Relaxed structures from a DFT study of the aqueous oxidation of the Si-Sn bond of SiH3-SnH3 (a cluster model of SiGeSn) by HO2⁻; 3 further explicit waters, multistep oxidation

They can include metastable forms and fragments. Learned potentials proposed many of the starting structures.

The reactants' complex (13 H, 5 O, 1 Si and 1 Sn atoms, charge -1, singlet), relaxed in B3LYP-D4 in a continuum of water:
20
pbc="F F F"
Si -2.04 -1.334 1.147
Sn -0.038 -2.683 0.25
O 0.489 1.514 -0.332
O -0.609 2.464 -0.159
O -0.123 0.238 -2.55
O 1.027 0.72 2.118
O 2.512 3.03 -1.054
H -3.308 -2.049 0.842
H -1.94 -1.164 2.619
H -2.105 0.008 0.516
H -0.129 -4.319 0.768
H -0.016 -2.685 -1.468
H 1.46 -2.045 0.793
H -1.35 1.891 0.105
H -0.157 -0.703 -2.321
H 0.115 0.702 -1.686
H 0.828 1.009 1.172
H 1.251 -0.219 2.038
H 2.41 3.171 -2.006
H 1.724 2.456 -0.793

The products' complex (13 H, 5 O, 1 Si and 1 Sn atoms, charge -1, singlet), relaxed in B3LYP-D4 in a continuum of water:
20
pbc="F F F"
Si -0.268 -1.241 2.263
Sn 1.5 2.452 -0.198
O -0.458 -0.753 0.741
O 1.551 0.451 -0.525
O -1.184 -2.199 -1.32
O 0.487 -0.503 -2.862
O -2.207 1.144 0.128
H 1.097 -0.94 2.799
H -0.461 -2.717 2.428
H -1.233 -0.591 3.206
H 0.142 3.049 -1.052
H 2.989 2.973 -0.847
H 1.366 2.661 1.493
H 0.821 -0.003 -0.008
H -0.799 -3.083 -1.228
H -0.909 -1.703 -0.486
H 0.932 -0.091 -2.078
H -1.535 0.44 0.369
H -1.704 1.8 -0.377
H -0.127 -1.146 -2.444

An intermediate (13 H, 5 O, 1 Si and 1 Sn atoms, charge -1, singlet), relaxed in B3LYP-D4 in a continuum of water:
20
pbc="F F F"
Si 0.718 -0.461 -2.059
Sn 2.169 -0.785 0.096
O -0.595 0.148 -0.776
O -1.848 0.565 -1.411
O -1.534 0.669 2.89
O -0.17 2.206 0.938
O -1.554 -1.538 1.12
H 0.596 0.865 -2.744
H 1.906 -0.955 -2.923
H -0.237 -1.517 -2.515
H 3.569 0.236 0.038
H 1.535 -0.555 1.688
H 2.837 -2.385 0.12
H -1.622 1.443 -1.769
H -1.053 1.284 2.293
H -1.599 -0.152 2.354
H -0.254 1.462 0.286
H 0.774 2.233 1.157
H -2.444 -1.789 0.829
H -1.195 -0.972 0.386
